Relaxed surfaces of Zr2AlRu9C3 (Pmmm)

Miller indices refer to the conventional cell with roughly a = 12.1 Å, b = 4.0 Å, c = 8.1 Å. A slab's termination, or an adsorbate's site, needn't be the most stable one. Unless it was free, the lattice is the bulk crystal's, which may come from another functional.

A (001) slab (2 Al, 6 C, 18 Ru and 4 Zr atoms), relaxed in RPBE with the first 15 atoms held:
30
Lattice="4.0852 0 0 0 12.2538 0 0 0 21.1583" pbc="T T F"
Zr 0 0 6.349
Ru 2.043 2.074 6.335
Ru 2.043 6.127 6.331
Ru 2.043 10.18 6.335
Al 0 4.116 6.496
Al 0 8.138 6.496
Ru 2.043 0 8.286
Ru 0 2.061 8.275
C 2.043 2.053 8.285
Ru 2.043 4.092 8.262
Ru 0 6.127 8.257
C 2.043 6.127 8.28
Ru 2.043 8.162 8.262
Ru 0 10.193 8.275
C 2.043 10.2 8.285
Ru 2.043 6.127 10.347
Zr 0 0 10.428
Ru 2.043 2.054 10.352
Zr 0 4.094 10.423
Zr 0 8.16 10.423
Ru 2.043 10.199 10.352
Ru 2.043 0 12.281
Ru 0 2.042 12.282
Ru 2.043 4.086 12.283
Ru 0 6.127 12.282
Ru 2.043 8.168 12.283
Ru 0 10.212 12.282
C 2.043 2.042 12.502
C 2.043 6.127 12.498
C 2.043 10.212 12.502

A (001) slab (2 Al, 6 C, 18 Ru and 4 Zr atoms), relaxed in RPBE with the first 15 atoms held:
30
Lattice="4.0852 0 0 0 12.2538 0 0 0 21.1583" pbc="T T F"
C 2.043 2.041 6.191
C 2.043 6.127 6.187
C 2.043 10.213 6.191
Ru 2.043 0 6.42
Ru 0 2.043 6.417
Ru 2.043 4.086 6.411
Ru 0 6.127 6.41
Ru 2.043 8.168 6.411
Ru 0 10.211 6.417
Zr 0 0 8.326
Ru 2.043 2.058 8.326
Zr 0 4.107 8.326
Ru 2.043 6.127 8.326
Zr 0 8.147 8.326
Ru 2.043 10.195 8.326
C 2.043 2.055 10.406
Ru 2.043 4.099 10.392
Ru 0 6.127 10.409
C 2.043 6.127 10.414
Ru 2.043 8.155 10.392
C 2.043 10.199 10.406
Ru 2.043 0 10.533
Ru 0 2.021 10.463
Ru 0 10.232 10.463
Al 0 4.124 12.181
Al 0 8.13 12.181
Ru 2.043 6.127 12.349
Zr 0 0 12.399
Ru 2.043 2.13 12.364
Ru 2.043 10.124 12.364

A (001) slab with N added as an adsorbate (4 Al, 12 C, 1 N, 36 Ru and 8 Zr atoms), relaxed in RPBE with the first 30 atoms held:
61
Lattice="8.1704 0 0 0 12.2538 0 0 0 21.1583" pbc="T T F"
C 2.043 2.041 6.191
C 6.128 2.041 6.191
C 2.043 6.127 6.187
C 6.128 6.127 6.187
C 2.043 10.213 6.191
C 6.128 10.213 6.191
Ru 2.043 0 6.42
Ru 6.128 0 6.42
Ru 0 2.043 6.417
Ru 4.085 2.043 6.417
Ru 2.043 4.086 6.411
Ru 6.128 4.086 6.411
Ru 0 6.127 6.41
Ru 4.085 6.127 6.41
Ru 2.043 8.168 6.411
Ru 6.128 8.168 6.411
Ru 0 10.211 6.417
Ru 4.085 10.211 6.417
Zr 0 0 8.326
Zr 4.085 0 8.326
Ru 2.043 2.058 8.326
Ru 6.128 2.058 8.326
Zr 0 4.107 8.326
Zr 4.085 4.107 8.326
Ru 2.043 6.127 8.326
Ru 6.128 6.127 8.326
Zr 0 8.147 8.326
Zr 4.085 8.147 8.326
Ru 2.043 10.195 8.326
Ru 6.128 10.195 8.326
Ru 6.129 0 10.422
C 2.042 2.046 10.42
C 6.128 2.056 10.38
Ru 2.043 4.101 10.38
Ru 6.127 4.079 10.447
C 2.043 6.127 10.415
Ru 4.09 6.127 10.417
C 6.127 6.127 10.422
Ru 8.166 6.127 10.416
Ru 2.043 8.153 10.38
Ru 6.127 8.175 10.447
C 2.042 10.208 10.42
C 6.128 10.198 10.38
Ru 2.041 0 10.478
Ru 0.005 2.04 10.454
Ru 4.08 2.039 10.454
Ru 0.005 10.214 10.454
Ru 4.08 10.215 10.454
Al 0.012 4.113 12.172
Al 4.07 4.115 12.169
Al 0.012 8.14 12.172
Al 4.07 8.139 12.169
Ru 2.042 6.127 12.348
Ru 6.127 1.931 12.358
Ru 2.044 2.162 12.372
Ru 6.129 6.127 12.359
Ru 2.044 10.092 12.372
Ru 6.127 10.323 12.358
Zr 0.004 0 12.483
Zr 4.077 0 12.482
N 6.125 0 13.26

A (100) slab (2 Al, 6 C, 18 Ru and 4 Zr atoms), relaxed in RPBE with the first 10 atoms held:
30
Lattice="4.0852 0 0 0 8.1649 0 0 0 25.226" pbc="T T F"
Al 0 0 11.557
Ru 2.043 2.012 11.57
Zr 0 4.082 11.555
Ru 2.043 6.153 11.57
Ru 2.043 0 13.598
Ru 0 2.025 13.601
C 2.043 2.035 13.609
Ru 2.043 4.082 13.604
Ru 0 6.14 13.601
C 2.043 6.13 13.609
Ru 2.043 1.904 7.565
Zr 0 4.082 7.552
Ru 2.043 6.261 7.565
Al 0 0 7.735
Ru 2.043 4.082 9.404
Ru 0 2.043 9.506
C 2.043 2.02 9.489
Ru 0 6.122 9.506
C 2.043 6.145 9.489
Ru 2.043 0 9.654
Zr 0 0 15.734
Ru 2.043 2.035 15.663
Zr 0 4.082 15.722
Ru 2.043 6.13 15.663
Ru 2.043 0 17.606
Ru 0 2.043 17.603
Ru 2.043 4.082 17.599
Ru 0 6.122 17.603
C 2.043 2.042 17.821
C 2.043 6.123 17.821

A (100) slab with N added as an adsorbate (4 Al, 12 C, 1 N, 36 Ru and 8 Zr atoms), relaxed in RPBE with the first 40 atoms held:
61
Lattice="-8.1704 0 0 -4.0852 -8.1649 0 0 0 25.226" pbc="T T F"
C -10.213 -6.123 6.155
C -6.128 -6.123 6.155
C -6.128 -2.042 6.155
C -2.043 -2.042 6.155
Ru -8.17 -6.122 6.373
Ru -4.085 -6.122 6.373
Ru -6.128 -4.082 6.377
Ru -2.043 -4.082 6.377
Ru -8.17 -2.043 6.373
Ru -4.085 -2.043 6.373
Ru -6.128 0 6.37
Ru -2.043 0 6.37
Zr -4.085 0 8.242
Zr 0 0 8.242
Ru -10.213 -6.13 8.313
Ru -6.128 -6.13 8.313
Zr -8.17 -4.082 8.254
Zr -4.085 -4.082 8.254
Ru -6.128 -2.035 8.313
Ru -2.043 -2.035 8.313
C -10.213 -6.13 10.367
Ru -8.17 -6.14 10.375
C -6.128 -6.13 10.367
Ru -4.085 -6.14 10.375
Ru -6.128 -4.082 10.372
Ru -2.043 -4.082 10.372
Ru -8.17 -2.025 10.375
C -6.128 -2.035 10.367
Ru -4.085 -2.025 10.375
C -2.043 -2.035 10.367
Ru -6.128 0 10.378
Ru -2.043 0 10.378
Ru -10.213 -6.153 12.406
Ru -6.128 -6.153 12.406
Zr -8.17 -4.082 12.421
Zr -4.085 -4.082 12.421
Ru -6.128 -2.012 12.406
Ru -2.043 -2.012 12.406
Al -4.085 0 12.419
Al 0 0 12.419
Ru -10.213 -8.15 14.38
Ru -2.042 -0.015 14.38
C -10.213 -6.14 14.458
Ru -8.165 -6.142 14.457
C -6.128 -6.135 14.495
Ru -4.091 -6.142 14.458
Ru -6.127 -4.082 14.495
Ru -2.043 -4.082 14.454
Ru -8.164 -2.024 14.458
C -6.128 -2.03 14.495
Ru -4.091 -2.022 14.457
C -2.042 -2.025 14.458
Al -4.085 0 16.207
Al 0 0 16.207
Ru -6.128 -6.244 16.421
Ru -10.213 -6.046 16.406
Ru -2.043 -2.118 16.406
Ru -6.127 -1.921 16.421
Zr -8.168 -4.083 16.508
Zr -4.088 -4.082 16.508
N -2.043 -4.082 17.273

A (100) slab with N added as an adsorbate (4 Al, 12 C, 1 N, 36 Ru and 8 Zr atoms), relaxed in RPBE with the first 40 atoms held:
61
Lattice="-8.1704 0 0 -4.0852 -8.1649 0 0 0 25.226" pbc="T T F"
C -10.213 -6.123 6.155
C -6.128 -6.123 6.155
C -6.128 -2.042 6.155
C -2.043 -2.042 6.155
Ru -8.17 -6.122 6.373
Ru -4.085 -6.122 6.373
Ru -6.128 -4.082 6.377
Ru -2.043 -4.082 6.377
Ru -8.17 -2.043 6.373
Ru -4.085 -2.043 6.373
Ru -6.128 0 6.37
Ru -2.043 0 6.37
Zr -4.085 0 8.242
Zr 0 0 8.242
Ru -10.213 -6.13 8.313
Ru -6.128 -6.13 8.313
Zr -8.17 -4.082 8.254
Zr -4.085 -4.082 8.254
Ru -6.128 -2.035 8.313
Ru -2.043 -2.035 8.313
C -10.213 -6.13 10.367
Ru -8.17 -6.14 10.375
C -6.128 -6.13 10.367
Ru -4.085 -6.14 10.375
Ru -6.128 -4.082 10.372
Ru -2.043 -4.082 10.372
Ru -8.17 -2.025 10.375
C -6.128 -2.035 10.367
Ru -4.085 -2.025 10.375
C -2.043 -2.035 10.367
Ru -6.128 0 10.378
Ru -2.043 0 10.378
Ru -10.213 -6.153 12.406
Ru -6.128 -6.153 12.406
Zr -8.17 -4.082 12.421
Zr -4.085 -4.082 12.421
Ru -6.128 -2.012 12.406
Ru -2.043 -2.012 12.406
Al -4.085 0 12.419
Al 0 0 12.419
Ru -6.128 0 14.329
Ru -2.043 0 14.329
Ru -4.085 -2.004 14.356
C -10.218 -6.135 14.49
Ru -8.17 -6.104 14.464
C -6.123 -6.135 14.49
Ru -4.085 -6.129 14.474
Ru -8.17 -2.039 14.539
C -6.13 -2.022 14.473
C -2.04 -2.022 14.473
Ru -10.197 -4.071 14.597
Ru -6.143 -4.071 14.597
Al -4.085 -8.15 16.201
Al -8.17 -8.048 16.258
Ru -10.184 -6.262 16.419
Ru -6.157 -6.262 16.419
Zr -8.17 -4.098 16.446
Ru -5.884 -1.863 16.429
Ru -2.286 -1.863 16.429
Zr -4.085 -4.188 16.497
N -4.085 -1.962 17.189
